Relaxed structures from a DFT study of an O vacancy in a stack of amorphous HfO2 between TiN(001) electrodes with 5.2 more O per nm²

They can include metastable forms and reference structures, such as a clean host or a free molecule. Learned potentials proposed many of the starting structures, and made any amorphous part.

A periodic cell (Hf53N65O117Ti65), relaxed in r2SCAN:
300
Lattice="10.79 0 0 0 10.79 0 0.7237 -0.3621 28.615" pbc="T T T"
Ti 10.075 3.118 0.049
Ti 2.502 8.174 0.049
N 2.105 10.216 -0.002
Ti 4.341 10.679 0.02
N 3.889 1.913 0.11
N 9.676 5.21 0.056
N 2.999 6.081 0.066
N 7.204 6.884 0.112
N 0.511 7.731 0.143
N 4.756 8.577 0.144
N 8.853 9.368 0.103
N 6.348 0.259 0.192
N 10.45 1.067 0.19
N 7.983 2.721 0.213
N 1.355 3.543 0.175
N 5.54 4.41 0.172
N 2.6 8.149 2.146
Ti 6.387 0.276 2.226
N 8.419 0.653 2.209
Ti 10.449 1.032 2.227
N 1.775 1.485 2.165
Ti 3.9 1.912 2.213
N 5.936 2.319 2.198
Ti 7.974 2.718 2.222
N 10.074 3.145 2.181
Ti 1.376 3.543 2.233
N 3.446 3.984 2.157
Ti 5.534 4.378 2.214
N 7.603 4.811 2.179
Ti 9.666 5.24 2.231
N 0.947 5.642 2.167
Ti 3.012 6.062 2.202
N 5.11 6.482 2.169
Ti 7.21 6.888 2.223
N 9.249 7.302 2.174
Ti 0.49 7.75 2.2
Ti 4.715 8.567 2.192
N 6.782 8.969 2.173
Ti 8.865 9.383 2.213
N 0.108 9.796 2.231
Ti 2.129 10.216 2.196
N 4.264 10.628 2.159
N 6.348 0.248 4.345
N 10.49 1.075 4.34
Ti 1.777 1.485 4.307
N 3.858 1.905 4.322
Ti 5.938 2.312 4.349
N 8.005 2.731 4.338
Ti 10.076 3.141 4.304
N 1.367 3.565 4.327
Ti 3.449 3.973 4.29
N 5.52 4.389 4.316
Ti 7.599 4.806 4.325
N 9.668 5.229 4.317
Ti 0.945 5.642 4.304
N 3.027 6.056 4.293
Ti 5.105 6.474 4.326
N 7.183 6.89 4.305
Ti 9.254 7.312 4.349
N 0.533 7.723 4.319
Ti 2.618 8.146 4.3
N 4.688 8.555 4.304
Ti 6.759 8.973 4.32
N 8.834 9.383 4.332
N 2.193 10.213 4.306
Ti 4.268 10.629 4.282
Ti 8.42 0.662 4.36
Ti 10.899 9.804 4.374
Ti 10.495 1.093 6.443
Ti 3.86 1.893 6.445
Ti 8.015 2.711 6.446
Ti 1.374 3.553 6.413
Ti 5.527 4.345 6.41
Ti 9.681 5.205 6.419
Ti 3.01 6.026 6.385
N 5.107 6.465 6.423
Ti 7.2 6.905 6.399
Ti 0.532 7.734 6.434
N 2.615 8.14 6.448
Ti 4.696 8.592 6.404
Ti 2.221 10.24 6.428
N 4.274 10.626 6.436
Ti 6.327 0.25 6.469
N 8.417 0.663 6.502
N 1.782 1.498 6.481
N 5.934 2.307 6.491
N 10.087 3.151 6.459
N 3.448 3.968 6.452
N 7.599 4.808 6.464
N 0.95 5.642 6.451
N 9.257 7.318 6.491
N 6.752 8.969 6.489
Ti 8.801 9.411 6.454
N 10.912 9.805 6.506
N 3.014 6.021 8.422
N 10.52 1.094 8.534
N 3.845 1.904 8.493
N 7.998 2.743 8.498
N 1.387 3.565 8.523
N 5.565 4.355 8.515
N 9.65 5.243 8.477
Ti 5.122 6.424 8.482
N 7.188 6.892 8.46
N 4.672 8.549 8.527
N 2.216 10.225 8.496
N 6.332 0.237 8.579
Ti 7.642 4.821 8.644
Ti 9.211 7.358 8.638
N 0.563 7.753 8.55
Ti 2.661 8.14 8.568
N 8.8 9.392 8.569
Ti 0.979 5.621 8.669
Ti 10.936 9.836 8.653
Ti 8.425 0.671 8.845
Ti 1.768 1.513 8.774
Ti 5.957 2.307 8.791
Ti 10.083 3.145 8.839
Ti 3.424 3.97 8.783
Ti 6.68 8.922 8.81
Ti 4.247 -0.093 8.985
O 5.059 6.154 10.338
O 0.71 5.766 10.457
O 2.703 7.98 10.475
O 8.553 0.925 10.594
O 5.77 2.43 10.627
O 9.984 3.387 10.566
O 3.688 3.827 10.575
O 7.655 4.895 10.562
O 9.381 7.395 10.601
O 11.018 9.752 10.573
O 4.174 0.213 10.705
O 1.846 1.464 10.693
O 6.435 8.542 10.663
Hf 5.771 4.432 11.244
Hf 0.745 7.799 11.242
Hf 9.661 5.206 11.49
Hf 4.446 7.659 11.525
Hf 3.703 2.021 11.801
Hf 8.046 8.449 11.981
Hf 0.982 0.185 12.072
Hf 8.412 1.461 12.509
O 7.478 10.414 12.486
O 1.63 9.101 12.641
O 5.449 6.075 12.722
O 10.953 6.492 12.656
O 7.313 3.157 12.806
O 8.286 6.476 12.79
O 3.01 6.799 12.798
O 2.372 3.563 12.925
O 4.772 3.595 12.902
O 10.385 1.335 12.955
O 9.729 8.794 13.01
O 4.52 9.026 12.979
O 2.533 0.91 13.129
O 10.018 4.148 13.119
O 4.962 1.163 13.613
O 6.915 8.282 13.73
Hf 3.49 5.135 13.823
Hf 6.113 10.146 14.042
Hf 0.744 3.33 14.06
Hf 9.855 7.174 14.171
Hf 2.861 8.51 14.214
Hf 6.727 6.351 14.334
Hf 6.053 2.807 14.394
O 7.425 1.121 14.501
O 0.932 7.634 14.943
O 1.72 4.903 14.975
O 5.375 4.878 15.029
Hf 3.283 0.878 15.143
O 8.489 5.735 15.197
O 1.86 10.05 15.164
O 4.396 9.85 15.263
O 3.484 6.785 15.378
O 1.678 2.035 15.491
O 10.024 0.48 15.822
O 10.302 3.318 15.811
O 4.658 2.33 15.94
O 9.374 8.294 15.875
O 6.848 9.92 16.033
O 7.297 2.99 16.231
O 6.394 7.214 16.186
Hf 11.089 9.404 16.276
Hf 8.152 0.816 16.497
Hf 8.872 4.38 16.601
Hf 1.482 6.354 16.587
Hf 11.152 1.84 17.044
Hf 4.694 6.417 17.099
O 3.401 0.362 17.201
O 10.479 5.668 17.314
Hf 7.842 8.328 17.299
Hf 5.036 9.915 17.328
O 1.231 8.099 17.422
O 4.14 8.23 17.579
Hf 5.608 2.802 17.704
O 8.845 10.052 17.793
O 0.679 -0.055 17.879
O 6.443 0.9 17.866
O 9.263 1.987 17.905
O 2.898 5.729 17.868
O 5.724 4.779 17.963
O 8.059 6.726 18.43
O 8.326 4.394 18.492
O 1.622 2.197 18.579
O 6.459 9.036 18.644
Hf 2.547 0.395 19.07
O 4.465 2.079 19.196
Hf 9.896 6.042 19.298
O 4.987 6.595 19.409
O 10.047 8.222 19.404
O 4.472 10.279 19.45
Hf 10.002 10.31 19.468
O 10.599 4 19.555
O 6.745 2.842 19.709
Hf 6.832 5.513 19.697
Hf 8.839 2.853 19.872
Hf 6.244 0.682 20.014
Hf 2.995 6.096 20.026
O 1.033 6.461 19.967
O 2.894 4.099 20.147
O 1.273 9.955 20.132
O 8.274 0.693 20.256
O 10.539 1.456 20.42
Hf 5.247 8.442 20.377
Hf 1.207 2.972 20.585
O 2.641 1.396 20.838
O 8.559 5.031 20.755
O 7.192 7.397 20.769
O 3.067 8.02 20.795
Hf 4.422 3.042 21.023
Hf 0.758 8.238 21.027
O 5.595 4.706 21.391
O 6.346 9.85 21.385
O 9.878 9.642 21.483
O 5.443 1.441 21.775
O 9.889 7.005 21.852
O 8.903 2.828 21.991
O 0.558 4.28 22.084
O 2.97 5.918 22.148
O 5.197 7.443 22.215
Hf 9.548 0.917 22.312
Hf 8.304 8.251 22.276
O 3.785 10 22.384
O 3.006 3.01 22.569
Hf 9.466 4.944 22.659
Hf 2.684 0.837 22.841
O 0.661 1.333 22.941
O 1.328 8.321 23.011
O 8.126 10.385 23.026
Hf 3.414 7.872 23.078
Hf 5.886 5.653 23.223
O 7.767 6.27 23.229
Hf 5.694 -0.175 23.26
Hf 2.016 4.728 23.483
O 4.168 1.179 24.232
O 6.448 3.822 24.233
O 10.886 5.753 24.175
O 6.665 9.07 24.347
O 9.269 3.914 24.413
O 3.95 4.53 24.403
O 9.504 8.648 24.35
O 1.848 -0.062 24.546
O 6.742 1.117 24.474
O 9.43 1.194 24.512
O 2.398 6.648 24.623
O 4.933 6.811 24.582
O 4.146 9.172 24.623
O 1.193 3.327 24.814
Hf 11.209 7.702 24.802
Hf 4.893 2.84 25.105
Hf 8.331 10.175 25.133
Hf 11.389 1.439 25.223
Hf 7.931 2.623 25.264
Hf 10.495 4.614 25.969
Hf 5.616 8.277 25.952
Hf 3.675 5.792 26.093
Hf 2.978 9.949 26.082
O 1.236 8.845 26.331
O 10.175 6.686 26.546
O 6.253 2.571 26.57
O 10.188 -0.258 26.652
O 2.25 1.031 26.721
O 8.076 0.989 26.726
O 4.035 3.779 26.743
O 8.491 4.207 26.723
O 1.687 5.241 26.729
O 7.516 8.843 26.7
O 10.629 2.661 26.781
O 5.701 6.267 26.777
O 3.604 7.841 26.771
O 4.972 10.157 26.765
Ti 11.365 9.537 28.049
Ti 9.131 0.375 28.202
Ti 6.732 1.912 28.244
Ti 10.002 6.89 28.38
Ti 8.291 4.435 28.525
Ti 2.454 1.146 28.579
Ti 4.182 3.577 28.603
Ti 1.676 5.237 28.587
Ti 5.888 6.123 28.588
Ti 7.536 8.624 28.564

A periodic cell (Hf53N65O118Ti65), relaxed in r2SCAN:
301
Lattice="10.79 0 0 0 10.79 0 0.7237 -0.3621 28.615" pbc="T T T"
Ti 10.069 3.116 0.027
Ti 2.489 8.165 0.032
N 2.1 10.205 0.001
Ti 4.336 10.667 0.006
N 3.886 1.904 0.106
N 9.673 5.202 0.063
N 2.995 6.067 0.077
N 7.199 6.875 0.108
N 0.51 7.716 0.137
N 4.753 8.57 0.146
N 8.851 9.362 0.095
N 6.341 0.248 0.189
N 10.447 1.065 0.187
N 7.979 2.716 0.209
N 1.352 3.533 0.171
N 5.536 4.404 0.169
N 2.596 8.14 2.14
Ti 6.382 0.267 2.218
N 8.415 0.648 2.202
Ti 10.447 1.026 2.218
N 1.771 1.478 2.16
Ti 3.895 1.905 2.207
N 5.932 2.312 2.197
Ti 7.97 2.712 2.216
N 10.07 3.139 2.177
Ti 1.372 3.536 2.228
N 3.442 3.976 2.155
Ti 5.528 4.372 2.21
N 7.599 4.804 2.177
Ti 9.663 5.234 2.227
N 0.942 5.633 2.167
Ti 3.007 6.05 2.201
N 5.105 6.474 2.169
Ti 7.209 6.882 2.22
N 9.245 7.294 2.172
Ti 0.484 7.741 2.199
Ti 4.711 8.557 2.188
N 6.777 8.961 2.171
Ti 8.861 9.376 2.205
N 0.104 9.789 2.225
Ti 2.125 10.211 2.192
N 4.26 10.62 2.155
N 6.343 0.243 4.34
N 10.488 1.07 4.336
Ti 1.774 1.481 4.297
N 3.854 1.899 4.318
Ti 5.933 2.307 4.341
N 8.001 2.725 4.336
Ti 10.073 3.136 4.3
N 1.364 3.56 4.329
Ti 3.444 3.966 4.289
N 5.515 4.383 4.315
Ti 7.594 4.797 4.32
N 9.664 5.222 4.314
Ti 0.943 5.634 4.3
N 3.022 6.049 4.295
Ti 5.098 6.466 4.318
N 7.178 6.883 4.302
Ti 9.25 7.305 4.339
N 0.529 7.716 4.317
Ti 2.612 8.138 4.297
N 4.682 8.548 4.302
Ti 6.754 8.966 4.317
N 8.831 9.376 4.325
N 2.189 10.207 4.302
Ti 4.261 10.624 4.279
Ti 8.417 0.657 4.353
Ti 10.898 9.799 4.362
Ti 10.502 1.098 6.445
Ti 8.014 2.71 6.449
Ti 1.374 3.549 6.424
N 3.442 3.965 6.446
Ti 5.518 4.34 6.413
Ti 9.681 5.199 6.42
Ti 3.003 6.017 6.393
N 5.1 6.458 6.428
Ti 7.193 6.891 6.394
Ti 0.53 7.725 6.428
N 2.609 8.133 6.449
Ti 4.686 8.583 6.402
Ti 8.798 9.403 6.444
Ti 2.221 10.238 6.427
N 4.268 10.622 6.426
Ti 6.315 0.246 6.467
N 8.414 0.66 6.489
N 1.78 1.495 6.464
Ti 3.846 1.895 6.451
N 5.928 2.303 6.481
N 10.084 3.147 6.451
N 7.594 4.802 6.458
N 0.947 5.635 6.453
N 9.252 7.311 6.477
N 6.746 8.963 6.478
N 10.91 9.8 6.49
N 3.009 6.016 8.435
N 7.184 6.88 8.446
N 10.528 1.093 8.516
N 3.831 1.909 8.494
N 7.996 2.738 8.5
N 1.387 3.565 8.54
N 5.554 4.351 8.496
N 9.648 5.235 8.463
Ti 5.115 6.414 8.516
N 0.55 7.748 8.53
N 4.659 8.539 8.506
N 8.798 9.382 8.542
N 2.216 10.228 8.489
N 6.326 0.233 8.569
Ti 2.66 8.129 8.611
Ti 7.638 4.821 8.68
Ti 0.964 5.621 8.717
Ti 9.206 7.349 8.656
Ti 10.945 9.835 8.659
Ti 8.424 0.655 8.83
Ti 1.768 1.518 8.846
Ti 5.946 2.307 8.806
Ti 6.671 8.919 8.791
Ti 10.073 3.151 8.876
Ti 3.428 3.965 8.858
Ti 4.236 -0.09 9.015
O 5.07 6.135 10.347
O 0.687 5.786 10.485
O 2.676 7.966 10.482
O 0.277 9.789 10.522
O 8.614 0.835 10.558
O 5.724 2.429 10.59
O 9.975 3.414 10.579
O 3.699 3.836 10.637
O 7.654 4.91 10.569
O 9.345 7.377 10.562
O 6.42 8.537 10.6
O 4.154 0.224 10.712
O 1.841 1.475 10.708
Hf 5.798 4.406 11.328
Hf 0.674 7.836 11.284
Hf 9.645 5.227 11.613
Hf 4.405 7.592 11.598
Hf 3.745 2.025 11.971
Hf 7.972 8.443 11.95
Hf 0.98 0.192 12.097
O 7.373 10.395 12.413
Hf 8.42 1.361 12.494
O 7.276 2.953 12.566
O 1.63 9.114 12.635
O 5.514 6.103 12.724
O 10.912 6.55 12.704
O 9.767 8.915 12.717
O 8.327 6.487 12.829
O 3.002 6.802 12.839
O 10.413 1.344 12.98
O 2.406 3.462 13.045
O 4.844 3.649 13.017
O 4.557 9 12.983
O 2.538 0.862 13.164
O 10.017 4.133 13.177
O 4.971 1.157 13.583
O 7.025 8.303 13.76
Hf 3.405 5.151 13.921
Hf 6.104 10.137 14.04
Hf 0.714 3.317 14.167
Hf 9.792 7.458 14.167
Hf 2.845 8.596 14.245
Hf 6.275 2.823 14.442
Hf 6.688 6.309 14.421
O 7.505 1.107 14.475
O 7.443 4.47 14.716
O 1.646 4.948 14.987
O 0.847 7.779 14.95
Hf 3.314 0.945 15.202
O 4.972 5.183 15.226
O 1.879 10.139 15.193
O 4.383 9.863 15.257
O 3.27 6.982 15.457
O 1.692 2.092 15.602
O 8.57 6.475 15.558
O 9.329 8.846 15.602
O 10.089 0.675 15.89
O 4.755 2.38 15.885
O 10.216 3.405 15.888
O 6.834 9.944 16.023
O 6.224 7.321 16.177
Hf 11.083 9.588 16.293
Hf 8.715 4.559 16.406
O 7.356 2.734 16.453
Hf 8.188 0.751 16.557
Hf 1.439 6.497 16.574
Hf 4.619 6.375 17.067
Hf 7.889 8.227 17.088
O 3.502 0.408 17.221
Hf 11.127 2.003 17.184
O 10.47 5.715 17.248
Hf 5.07 9.831 17.326
O 1.062 8.183 17.466
Hf 5.651 2.735 17.706
O 4.073 8.215 17.69
O 8.901 9.931 17.794
O 0.731 0.055 17.915
O 5.767 4.738 17.861
O 2.815 5.754 17.87
O 6.445 0.801 17.951
O 9.303 1.736 18.112
O 8.405 4.348 18.361
O 8.072 6.692 18.353
O 6.505 8.889 18.534
O 1.746 2.215 18.62
Hf 2.598 0.379 19.077
Hf 9.926 6.02 19.178
O 4.53 2.03 19.271
O 10.658 3.927 19.434
O 5.006 6.482 19.392
O 10.026 8.184 19.491
O 4.533 10.23 19.459
Hf 10.009 10.355 19.452
Hf 6.87 5.432 19.598
O 6.78 2.919 19.693
Hf 8.867 2.853 19.848
Hf 6.244 0.669 20.044
Hf 2.99 6.092 19.998
O 1.018 6.427 19.988
O 1.28 9.937 20.114
O 2.949 4.097 20.161
O 8.273 0.71 20.342
Hf 5.313 8.373 20.259
O 10.574 1.457 20.472
Hf 1.246 2.963 20.559
O 8.637 5.032 20.668
O 7.224 7.359 20.711
O 3.104 7.998 20.776
O 2.647 1.366 20.859
Hf 4.455 3.045 21.048
Hf 0.734 8.228 20.995
O 5.644 4.683 21.389
O 6.351 9.802 21.359
O 9.875 9.668 21.485
O 5.478 1.442 21.815
O 8.908 2.857 21.987
O 0.567 4.286 22.047
O 9.907 7.027 21.957
O 2.994 5.909 22.147
O 5.237 7.439 22.188
Hf 8.3 8.239 22.183
Hf 9.524 0.925 22.301
O 3.788 10.004 22.404
O 3.01 2.993 22.581
Hf 9.474 4.956 22.618
Hf 2.667 0.823 22.848
O 0.642 1.327 22.987
Hf 3.438 7.865 23.023
O 1.351 8.329 22.994
O 8.09 10.39 23.033
Hf 5.7 -0.179 23.231
Hf 5.905 5.668 23.176
O 7.776 6.268 23.191
Hf 2.021 4.718 23.457
O 6.445 3.833 24.23
O 10.899 5.746 24.17
O 4.137 1.149 24.259
O 9.259 3.932 24.4
O 3.932 4.503 24.407
O 9.527 8.689 24.398
O 6.641 9.092 24.378
O 6.695 1.164 24.462
O 9.398 1.199 24.52
O 1.82 -0.088 24.555
O 2.409 6.636 24.61
O 4.948 6.792 24.575
O 4.12 9.134 24.628
Hf 11.23 7.708 24.734
O 1.175 3.33 24.815
Hf 4.9 2.815 25.076
Hf 8.327 10.159 25.116
Hf 11.369 1.432 25.197
Hf 7.918 2.634 25.233
Hf 10.494 4.608 25.935
Hf 5.603 8.262 25.937
Hf 3.675 5.775 26.059
Hf 2.969 9.936 26.058
O 1.226 8.829 26.328
O 10.168 6.67 26.548
O 6.251 2.573 26.57
O 10.189 -0.25 26.661
O 2.245 1.025 26.721
O 8.06 0.985 26.733
O 4.037 3.761 26.741
O 8.487 4.205 26.721
O 1.69 5.233 26.729
O 7.511 8.819 26.707
O 10.62 2.658 26.78
O 5.692 6.254 26.782
O 3.595 7.822 26.777
O 4.963 10.147 26.765
Ti 11.357 9.531 28.021
Ti 9.124 0.372 28.192
Ti 6.734 1.903 28.219
Ti 10.002 6.877 28.354
Ti 8.287 4.43 28.51
Ti 7.533 8.609 28.547
Ti 2.446 1.137 28.559
Ti 4.18 3.567 28.578
Ti 1.675 5.23 28.57
Ti 5.88 6.111 28.58

A periodic cell (Hf53N65O117Ti65), relaxed in HSE06:
300
Lattice="10.79 0 0 0 10.79 0 0.7237 -0.3621 28.615" pbc="T T T"
Ti 1.716 1.525 0.011
Ti 3.368 3.946 0.026
Ti 0.909 5.563 0.011
Ti 5.15 6.473 0.023
N 2.051 10.188 0.044
Ti 10.054 3.091 0.072
N 9.649 5.199 0.099
N 2.953 6.072 0.129
N 7.175 6.876 0.138
Ti 2.408 8.156 0.068
N 8.813 9.357 0.149
Ti 4.346 10.671 0.051
N 6.307 0.273 0.206
N 10.387 1.069 0.224
N 3.828 1.908 0.16
N 7.934 2.71 0.204
N 1.31 3.537 0.198
N 5.501 4.426 0.226
N 0.491 7.705 0.186
N 4.737 8.588 0.183
Ti 6.386 0.301 2.241
N 8.384 0.649 2.221
Ti 10.372 1.033 2.243
N 1.736 1.475 2.185
N 5.894 2.321 2.171
Ti 7.912 2.72 2.232
N 10.04 3.142 2.187
N 3.403 3.981 2.18
N 7.571 4.811 2.191
N 0.914 5.63 2.183
Ti 2.95 6.096 2.235
N 5.076 6.488 2.194
N 9.212 7.291 2.189
Ti 0.458 7.727 2.239
N 2.562 8.153 2.153
Ti 4.668 8.596 2.212
N 6.75 8.963 2.196
Ti 8.852 9.373 2.236
N 0.063 9.794 2.238
Ti 2.054 10.175 2.217
N 4.232 10.625 2.168
Ti 3.895 1.881 2.251
Ti 1.357 3.559 2.279
Ti 5.485 4.361 2.253
Ti 9.65 5.237 2.258
Ti 7.188 6.869 2.264
N 6.312 0.244 4.336
N 10.455 1.069 4.337
Ti 1.728 1.504 4.31
N 3.821 1.909 4.325
Ti 5.899 2.329 4.334
N 7.981 2.729 4.331
Ti 10.068 3.099 4.309
N 1.328 3.564 4.335
Ti 3.39 3.967 4.299
N 5.493 4.396 4.325
Ti 7.587 4.846 4.325
N 9.631 5.225 4.323
Ti 0.888 5.601 4.303
N 2.996 6.049 4.298
Ti 5.118 6.486 4.329
N 7.155 6.89 4.306
N 0.496 7.723 4.331
Ti 2.615 8.142 4.31
N 4.656 8.553 4.301
Ti 6.709 8.935 4.33
N 8.799 9.386 4.333
N 2.165 10.213 4.3
Ti 4.225 10.627 4.285
Ti 8.402 0.633 4.36
Ti 9.175 7.338 4.359
Ti 10.874 9.845 4.375
Ti 10.435 1.098 6.42
Ti 3.868 1.865 6.417
Ti 7.951 2.71 6.429
N 10.06 3.151 6.443
Ti 1.372 3.572 6.384
N 3.42 3.967 6.448
Ti 5.484 4.305 6.386
Ti 9.676 5.207 6.402
N 0.923 5.637 6.448
Ti 2.953 6.063 6.367
N 5.081 6.468 6.413
Ti 7.177 6.887 6.361
Ti 0.525 7.721 6.424
N 2.591 8.146 6.448
Ti 4.638 8.63 6.374
Ti 8.801 9.414 6.433
Ti 2.162 10.211 6.401
N 4.244 10.625 6.429
Ti 6.322 0.286 6.452
N 8.39 0.664 6.492
N 1.753 1.498 6.466
N 5.904 2.304 6.485
N 7.571 4.808 6.451
N 9.226 7.321 6.486
N 6.726 8.968 6.474
N 10.882 9.811 6.501
N 9.628 5.245 8.436
N 2.976 6.031 8.388
Ti 5.13 6.437 8.445
N 7.168 6.886 8.44
N 6.308 0.254 8.535
N 10.486 1.089 8.507
N 3.832 1.908 8.458
N 7.964 2.741 8.458
N 1.361 3.579 8.496
N 5.548 4.352 8.49
N 0.542 7.76 8.516
N 4.639 8.552 8.496
N 8.779 9.394 8.535
N 2.188 10.221 8.466
Ti 7.627 4.846 8.61
Ti 0.943 5.599 8.644
Ti 9.154 7.378 8.609
Ti 2.666 8.119 8.55
Ti 10.947 9.868 8.629
Ti 1.745 1.533 8.74
Ti 3.39 3.962 8.734
Ti 8.403 0.652 8.814
Ti 5.937 2.314 8.763
Ti 10.07 3.131 8.793
Ti 6.648 8.897 8.759
Ti 4.209 -0.08 8.931
O 5.01 6.168 10.29
O 0.682 5.77 10.415
O 2.687 7.974 10.444
O 8.518 0.902 10.544
O 9.967 3.391 10.504
O 3.666 3.825 10.522
O 7.632 4.896 10.517
O 11.019 9.761 10.532
O 4.16 0.213 10.638
O 5.753 2.438 10.577
O 9.355 7.392 10.556
O 6.421 8.532 10.619
O 1.85 1.474 10.651
Hf 5.735 4.455 11.163
Hf 0.715 7.806 11.192
Hf 9.662 5.188 11.467
Hf 4.439 7.671 11.498
Hf 3.708 2.031 11.752
Hf 8.025 8.425 11.945
Hf 1.013 0.181 12.035
Hf 8.425 1.406 12.477
O 7.468 10.382 12.46
O 10.953 6.495 12.612
O 1.632 9.091 12.607
O 5.471 6.075 12.671
O 7.374 3.096 12.798
O 4.815 3.586 12.838
O 8.299 6.457 12.768
O 3.042 6.799 12.792
O 10.39 1.282 12.903
O 2.424 3.565 12.922
O 9.722 8.777 12.945
O 4.523 9.024 12.964
O 2.553 0.921 13.095
O 10.081 4.134 13.081
O 4.984 1.152 13.598
O 6.922 8.263 13.709
Hf 3.54 5.132 13.8
Hf 6.128 10.132 14.034
Hf 0.795 3.348 14.061
Hf 9.874 7.188 14.134
Hf 2.869 8.5 14.185
Hf 6.753 6.333 14.303
Hf 6.088 2.786 14.35
O 7.446 1.082 14.494
O 0.951 7.627 14.923
O 5.423 4.846 14.962
O 1.769 4.907 14.962
Hf 3.314 0.876 15.122
O 1.888 10.046 15.14
O 8.53 5.745 15.177
O 4.423 9.855 15.254
O 3.522 6.781 15.37
O 1.713 2.037 15.48
O 10.062 0.489 15.819
O 10.353 3.328 15.807
O 9.398 8.313 15.838
O 4.706 2.324 15.918
O 6.875 9.906 16.029
O 7.346 2.988 16.209
O 6.425 7.189 16.166
Hf 11.114 9.409 16.259
Hf 8.188 0.805 16.487
Hf 8.918 4.389 16.585
Hf 1.523 6.357 16.574
Hf 11.193 1.838 17.041
Hf 4.719 6.453 17.113
O 3.427 0.372 17.188
O 10.529 5.661 17.313
Hf 7.865 8.323 17.274
Hf 5.067 9.927 17.319
O 1.238 8.097 17.398
O 4.154 8.25 17.57
Hf 5.663 2.827 17.673
O 6.473 0.906 17.836
O 8.884 10.037 17.787
O 0.709 -0.058 17.872
O 9.307 1.988 17.894
O 5.771 4.804 17.948
O 2.934 5.753 17.87
O 8.12 6.741 18.433
O 8.406 4.417 18.483
O 1.645 2.184 18.599
O 6.479 9.018 18.614
Hf 2.58 0.398 19.061
O 4.528 2.117 19.181
Hf 9.954 6.03 19.301
O 5.028 6.611 19.42
O 4.516 10.296 19.432
O 10.094 8.235 19.454
Hf 10.042 10.311 19.47
O 6.818 2.864 19.645
O 10.654 4.003 19.592
Hf 6.883 5.52 19.683
Hf 8.898 2.858 19.862
Hf 6.284 0.721 19.97
Hf 3.042 6.107 20.045
O 1.09 6.483 19.967
O 2.912 4.111 20.132
O 1.308 9.961 20.13
O 8.317 0.71 20.246
O 10.577 1.45 20.433
Hf 5.297 8.465 20.401
Hf 1.254 2.949 20.636
O 2.71 1.375 20.842
O 8.593 5.033 20.757
O 7.237 7.412 20.756
O 3.115 8.038 20.819
Hf 4.437 3.071 21.009
Hf 0.82 8.248 21.034
O 6.391 9.91 21.338
O 5.64 4.706 21.406
O 9.917 9.663 21.516
O 5.52 1.509 21.722
O 9.959 6.984 21.834
O 8.959 2.831 21.987
O 0.587 4.287 22.106
O 3.025 5.919 22.163
O 5.26 7.475 22.247
Hf 8.401 8.197 22.219
Hf 9.584 0.913 22.332
O 2.982 3.021 22.52
O 3.91 10.018 22.462
Hf 9.497 4.899 22.676
Hf 2.739 0.833 22.866
O 0.705 1.354 22.927
O 1.375 8.319 23.035
Hf 3.47 7.871 23.119
O 8.102 10.385 23.074
Hf 5.825 -0.026 23.198
O 7.824 6.294 23.206
Hf 5.943 5.659 23.253
Hf 2.06 4.72 23.491
O 4.231 1.245 24.195
O 10.881 5.745 24.202
O 9.517 8.584 24.344
O 6.732 1.403 24.384
O 9.316 3.866 24.44
O 6.516 3.97 24.379
O 3.967 4.478 24.432
O 9.489 1.134 24.516
O 6.538 9.297 24.516
O 1.886 -0.003 24.58
O 2.412 6.59 24.64
O 4.969 6.798 24.616
O 3.971 9.057 24.742
O 1.225 3.352 24.846
Hf 11.254 7.677 24.813
Hf 5.023 2.84 25.144
Hf 11.425 1.486 25.229
Hf 8.381 10.082 25.163
Hf 8.02 2.594 25.372
Hf 10.507 4.628 25.995
Hf 5.548 8.287 26.017
Hf 3.682 5.745 26.124
Hf 2.912 9.933 26.16
O 1.209 8.817 26.363
O 8.14 0.834 26.623
O 10.178 6.682 26.593
O 6.325 2.501 26.695
O 7.503 8.755 26.744
O 10.199 10.439 26.738
O 2.2 1.034 26.787
O 10.58 2.653 26.788
O 4.088 3.758 26.789
O 8.502 4.263 26.758
O 1.685 5.219 26.78
O 5.658 6.261 26.847
O 4.901 10.149 26.823
O 3.565 7.782 26.854
Ti 11.286 9.558 28.086
Ti 9.029 0.382 28.19
Ti 9.954 6.883 28.404
Ti 6.58 2.035 28.459
Ti 8.288 4.462 28.543
Ti 7.515 8.573 28.587
